Relaxed surfaces of Hf3N2Hg2 (R-3m)

Miller indices refer to the conventional cell with roughly a = 3.2 Å, c = 37.5 Å. A slab's termination, or an adsorbate's site, needn't be the most stable one. Unless it was free, the lattice is the bulk crystal's, which may come from another functional.

A (0001) slab (3 Hf, 2 Hg and 2 N atoms), relaxed in r2SCAN:
7
Lattice="3.2122 0 0 -1.6061 2.7818 0 0 0 24.9171" pbc="T T F"
Hg 0 0 7.524
Hf 0 1.855 9.878
N 1.606 0.927 11.164
Hf 0 0 12.459
N 0 1.855 13.753
Hf 1.606 0.927 15.039
Hg 0 0 17.393

A (10-17) slab (15 Hf, 10 Hg and 10 N atoms), relaxed in r2SCAN:
35
Lattice="3.2122 0 0 -1.6061 13.9476 0 0 0 25.7242" pbc="T T F"
Hg 0.001 3.101 7.292
Hf 1.606 5.708 7.655
N 0 7.166 7.678
Hg 1.607 0.332 7.773
Hf 1.606 8.674 8.136
N 0.001 10.295 8.146
Hf 1.608 11.766 8.426
Hf 0 6.805 10.025
Hg 1.606 4.201 10.152
N 1.606 8.442 10.256
Hg 0.001 1.703 10.407
Hf 0.001 10.044 10.468
N 1.607 11.605 10.623
Hf 0.001 13.203 10.794
Hf 1.606 8.191 12.43
N 0 9.763 12.704
Hg 0 5.653 12.769
Hf 1.606 11.358 12.862
Hg 1.606 3.116 12.955
N 0 12.954 13.021
Hf 0 0.578 13.294
Hf -0.001 9.514 14.93
N 1.605 11.112 15.102
Hg 1.605 7.066 15.317
Hf -0.001 12.673 15.256
N 0 0.327 15.468
Hg 0 4.568 15.572
Hf 1.606 1.964 15.699
Hf 1.605 10.951 17.298
Hf 0 0.095 17.588
N -0.001 12.422 17.578
N 1.606 1.603 18.046
Hg 0 8.438 17.951
Hf 0 3.061 18.069
Hg 1.606 5.669 18.433
